Relaxed structures: P63/mmc Ti2AlC(0001) on Immm LiC(101)

12 cells of Ti2AlC(0001) on 6 of LiC(101), with [5-4-10] along [1-3-1]; the film is strained by −0.4% and −3.9% in the plane and +1.2% along its normal. The learned potential PET-MAD placed the film on the substrate, for up to three pairs of terminations. DFT then relaxed up to 6 Å on each side of the interface, with the rest of the substrate held and the rest of the film rigid, and the same atoms of each slab alone.

The interface (24 Al, 108 C, 84 Li and 48 Ti atoms), relaxed in r2SCAN+rVV10:
264
Lattice="1.7596 7.7014 0 -12.036 0 0 0 0 44.8" pbc="T T F"
Li -7.548 2.652 6.639
Li -3.536 2.652 6.639
Li 0.476 2.652 6.639
Li -8.674 6.503 6.639
Li -4.662 6.503 6.639
Li -0.65 6.503 6.639
C -10.263 0.903 7.163
C -6.251 0.903 7.163
C -2.239 0.903 7.163
C -9.512 1.899 7.161
C -5.5 1.899 7.161
C -1.488 1.899 7.161
C -7.377 4.753 7.163
C -3.365 4.753 7.163
C 0.647 4.753 7.163
C -10.638 5.75 7.161
C -6.626 5.75 7.161
C -2.614 5.75 7.161
Li -8.188 0.128 7.875
Li -4.176 0.128 7.875
Li -0.165 0.128 7.875
Li -9.315 3.979 7.875
Li -5.303 3.979 7.875
Li -1.291 3.979 7.875
Li -10.032 1.503 9.424
Li -6.02 1.503 9.424
Li -2.008 1.503 9.424
Li -7.147 5.354 9.424
Li -3.135 5.354 9.424
Li 0.877 5.354 9.424
C -7.937 0.717 10.149
C -3.925 0.717 10.149
C 0.087 0.717 10.149
C -9.814 3.572 10.149
C -5.802 3.572 10.149
C -1.79 3.572 10.149
C -9.063 4.568 10.149
C -5.051 4.568 10.149
C -1.039 4.568 10.149
C -6.928 7.423 10.149
C -2.916 7.423 10.149
C 1.096 7.423 10.149
Li -7.713 2.777 10.858
Li -3.701 2.777 10.858
Li 0.311 2.777 10.858
Li -8.84 6.628 10.858
Li -4.828 6.628 10.858
Li -0.816 6.628 10.858
Li -8.435 0.308 12.399
Li -4.423 0.308 12.399
Li -0.411 0.308 12.399
Li -9.561 4.159 12.399
Li -5.549 4.159 12.399
Li -1.537 4.159 12.399
C -8.214 2.367 13.11
C -4.202 2.367 13.11
C -0.19 2.367 13.11
C -7.463 3.369 13.11
C -3.451 3.369 13.11
C 0.561 3.369 13.11
C -9.34 6.217 13.11
C -5.328 6.217 13.11
C -1.316 6.217 13.11
C -8.589 7.219 13.11
C -4.577 7.219 13.11
C -0.565 7.219 13.11
Li -10.128 1.577 13.821
Li -6.116 1.577 13.821
Li -2.104 1.577 13.821
Li -7.242 5.427 13.821
Li -3.23 5.427 13.821
Li 0.782 5.427 13.821
Li -7.962 2.96 15.372
Li -3.95 2.96 15.372
Li 0.062 2.96 15.372
Li -9.088 6.811 15.372
Li -5.076 6.811 15.372
Li -1.064 6.811 15.372
C -10.627 1.168 16.083
C -6.615 1.168 16.083
C -2.603 1.168 16.083
C -9.876 2.17 16.083
C -5.864 2.17 16.083
C -1.852 2.17 16.083
C -7.741 5.019 16.083
C -3.729 5.019 16.083
C 0.283 5.019 16.083
C -6.99 6.021 16.083
C -2.978 6.021 16.083
C 1.034 6.021 16.083
Li -8.529 0.378 16.794
Li -4.517 0.378 16.794
Li -0.505 0.378 16.794
Li -9.655 4.229 16.794
Li -5.643 4.229 16.794
Li -1.631 4.229 16.794
Li -10.375 1.762 18.345
Li -6.363 1.762 18.345
Li -2.351 1.762 18.345
Li -7.489 5.613 18.345
Li -3.477 5.613 18.345
Li 0.535 5.613 18.345
C -8.277 0.972 19.056
C -4.265 0.972 19.056
C -0.253 0.972 19.056
C -10.154 3.821 19.056
C -6.142 3.821 19.056
C -2.13 3.821 19.056
C -9.403 4.823 19.056
C -5.391 4.823 19.056
C -1.379 4.823 19.056
C -7.268 7.672 19.056
C -3.256 7.672 19.056
C 0.756 7.672 19.056
Li -8.056 3.031 19.767
Li -4.044 3.031 19.767
Li -0.032 3.031 19.767
Li -9.182 6.881 19.767
Li -5.17 6.881 19.767
Li -1.158 6.881 19.767
Li -4.767 0.524 21.223
Li -0.792 0.591 21.214
Li -8.814 0.536 21.301
Li -9.973 4.409 21.263
Li -5.867 4.452 21.337
Li -1.9 4.46 21.259
C -0.52 2.601 21.931
C -9.01 7.43 21.944
C -8.59 2.587 22.014
C -4.478 2.59 21.955
C -3.77 3.633 22.003
C -9.817 6.471 21.968
C -7.85 3.604 22.077
C 0.254 3.591 22.081
C -1.655 6.506 22.095
C -4.867 7.435 22.204
C -0.906 7.518 22.176
C -5.701 6.488 22.262
Li -6.461 1.949 22.53
Li -7.819 5.706 22.612
Li -10.541 1.705 22.718
Li -2.499 1.955 22.668
Li 0.323 5.651 22.797
Li -3.486 5.627 22.962
Li -4.806 0.787 23.776
Li -1.155 0.522 23.876
Li -0.169 2.695 24.002
Li -8.286 2.556 24.215
Li -4.199 3.241 24.208
Li -9.831 6.874 24.24
Li -10.214 4.061 24.282
Li -1.648 4.149 24.305
Li -1.394 7.035 24.329
Li -6.493 4.494 24.355
Li -4.985 7.074 24.464
Li -7.533 7.542 24.465
C -6.007 2.381 24.61
C -8.344 5.671 24.747
C -11.297 1.102 24.813
C -1.978 2.146 24.887
C -3.086 1.377 25.051
C -10.301 1.983 25.136
C 0.315 6.242 25.114
C -6.766 1.461 25.219
C 0.132 4.85 25.234
C -3.163 4.984 25.217
C -3.098 6.38 25.216
C -8.559 4.504 25.347
Ti -4.577 0.429 26.529
Ti -1.537 0.413 26.582
Ti -2.999 3.116 26.627
Ti 0.04 3.09 26.558
Ti -9.03 3 26.7
Ti -6.052 2.977 26.719
Ti -10.368 5.548 26.721
Ti -1.404 5.611 26.676
Ti -10.547 0.492 26.774
Ti -7.591 0.467 26.815
Ti -7.379 5.581 26.827
Ti -4.435 5.601 26.811
C -1.459 3.882 27.826
C -6.042 1.308 27.944
C -3.021 1.314 27.858
C -0.038 1.316 27.856
C -10.489 3.86 27.887
C -4.472 3.862 27.9
C 0.15 6.44 27.919
C -9.062 1.313 27.99
C -7.472 3.861 27.983
C -8.877 6.438 27.951
C -5.878 6.449 28.021
C -2.874 6.462 27.958
Ti -4.504 2.149 29.018
Ti -1.511 2.162 28.975
Ti 0.064 4.715 29.02
Ti -1.337 7.316 28.999
Ti 1.653 7.307 29.038
Ti -10.573 2.168 29.068
Ti -7.545 2.169 29.119
Ti -8.962 4.715 29.094
Ti -5.934 4.715 29.125
Ti -2.916 4.728 29.054
Ti -7.378 7.292 29.132
Ti -4.343 7.312 29.099
Al -10.62 0.436 31.366
Al -7.612 0.436 31.366
Al -4.603 0.436 31.366
Al -1.594 0.436 31.366
Al -9.031 3.003 31.366
Al -6.022 3.003 31.366
Al -3.013 3.003 31.366
Al -0.004 3.003 31.366
Al -10.45 5.57 31.366
Al -7.441 5.57 31.366
Al -4.432 5.57 31.366
Al -1.423 5.57 31.366
Ti -10.555 2.152 33.633
Ti -7.546 2.152 33.633
Ti -4.537 2.152 33.633
Ti -1.528 2.152 33.633
Ti -8.966 4.719 33.633
Ti -5.957 4.719 33.633
Ti -2.948 4.719 33.633
Ti 0.061 4.719 33.633
Ti -7.376 7.286 33.633
Ti -4.367 7.286 33.633
Ti -1.358 7.286 33.633
Ti 1.651 7.286 33.633
C -9.075 1.298 34.798
C -6.066 1.298 34.798
C -3.057 1.298 34.798
C -0.048 1.298 34.798
C -10.494 3.865 34.798
C -7.485 3.865 34.798
C -4.476 3.865 34.798
C -1.467 3.865 34.798
C -8.905 6.433 34.798
C -5.896 6.433 34.798
C -2.887 6.433 34.798
C 0.122 6.433 34.798
Ti -10.602 0.444 35.976
Ti -7.593 0.444 35.976
Ti -4.585 0.444 35.976
Ti -1.576 0.444 35.976
Ti -9.013 3.011 35.976
Ti -6.004 3.011 35.976
Ti -2.995 3.011 35.976
Ti 0.014 3.011 35.976
Ti -10.432 5.578 35.976
Ti -7.423 5.578 35.976
Ti -4.414 5.578 35.976
Ti -1.405 5.578 35.976
Al -10.533 2.166 38.229
Al -7.524 2.166 38.229
Al -4.515 2.166 38.229
Al -1.506 2.166 38.229
Al -8.944 4.733 38.229
Al -5.935 4.733 38.229
Al -2.926 4.733 38.229
Al 0.083 4.733 38.229
Al -10.363 7.3 38.229
Al -7.354 7.3 38.229
Al -4.345 7.3 38.229
Al -1.336 7.3 38.229

The strained slab of P63/mmc Ti2AlC(0001) alone (24 Al, 24 C and 48 Ti atoms), relaxed in r2SCAN+rVV10:
96
Lattice="1.7596 7.7014 0 -12.036 0 0 0 0 25.6" pbc="T T F"
Ti -10.556 0.43 7.049
Ti -7.547 0.431 7.049
Ti -4.538 0.43 7.049
Ti -1.529 0.431 7.049
Ti -8.966 2.998 7.049
Ti -5.958 2.998 7.049
Ti -2.949 2.998 7.049
Ti 0.06 2.998 7.049
Ti -10.386 5.565 7.049
Ti -7.377 5.565 7.049
Ti -4.368 5.565 7.049
Ti -1.359 5.565 7.049
C -9.028 1.285 8.2
C -6.019 1.285 8.2
C -3.01 1.285 8.2
C -0.001 1.285 8.2
C -10.447 3.852 8.2
C -7.438 3.852 8.2
C -4.429 3.852 8.2
C -1.42 3.852 8.2
C -8.858 6.419 8.2
C -5.849 6.419 8.2
C -2.84 6.419 8.2
C 0.169 6.419 8.2
Ti -10.509 2.141 9.382
Ti -7.5 2.141 9.382
Ti -4.491 2.141 9.382
Ti -1.482 2.141 9.382
Ti -8.919 4.708 9.382
Ti -5.91 4.708 9.382
Ti -2.901 4.708 9.382
Ti 0.108 4.708 9.382
Ti -10.339 7.275 9.382
Ti -7.33 7.275 9.382
Ti -4.321 7.275 9.382
Ti -1.312 7.275 9.382
Al -10.592 0.413 11.675
Al -7.583 0.413 11.675
Al -4.574 0.413 11.675
Al -1.565 0.413 11.675
Al -9.002 2.98 11.675
Al -5.993 2.98 11.675
Al -2.984 2.98 11.675
Al 0.025 2.98 11.675
Al -10.422 5.547 11.675
Al -7.413 5.547 11.675
Al -4.404 5.547 11.675
Al -1.395 5.547 11.675
Ti -10.527 2.129 13.942
Ti -7.518 2.129 13.942
Ti -4.509 2.129 13.942
Ti -1.5 2.129 13.942
Ti -8.937 4.696 13.942
Ti -5.928 4.696 13.942
Ti -2.919 4.696 13.942
Ti 0.09 4.696 13.942
Ti -10.357 7.263 13.942
Ti -7.348 7.263 13.942
Ti -4.339 7.263 13.942
Ti -1.33 7.263 13.942
C -9.046 1.276 15.107
C -6.037 1.276 15.107
C -3.028 1.276 15.107
C -0.019 1.276 15.107
C -10.466 3.843 15.107
C -7.457 3.843 15.107
C -4.448 3.843 15.107
C -1.439 3.843 15.107
C -8.876 6.41 15.107
C -5.867 6.41 15.107
C -2.858 6.41 15.107
C 0.151 6.41 15.107
Ti -10.574 0.422 16.285
Ti -7.565 0.422 16.285
Ti -4.556 0.422 16.285
Ti -1.547 0.422 16.285
Ti -8.984 2.989 16.285
Ti -5.975 2.989 16.285
Ti -2.966 2.989 16.285
Ti 0.043 2.989 16.285
Ti -10.404 5.556 16.285
Ti -7.395 5.556 16.285
Ti -4.386 5.556 16.285
Ti -1.377 5.556 16.285
Al -10.505 2.143 18.538
Al -7.496 2.143 18.538
Al -4.487 2.143 18.538
Al -1.478 2.143 18.538
Al -8.915 4.71 18.538
Al -5.906 4.71 18.538
Al -2.897 4.71 18.538
Al 0.112 4.71 18.538
Al -10.335 7.278 18.538
Al -7.325 7.278 18.538
Al -4.316 7.278 18.538
Al -1.308 7.278 18.538
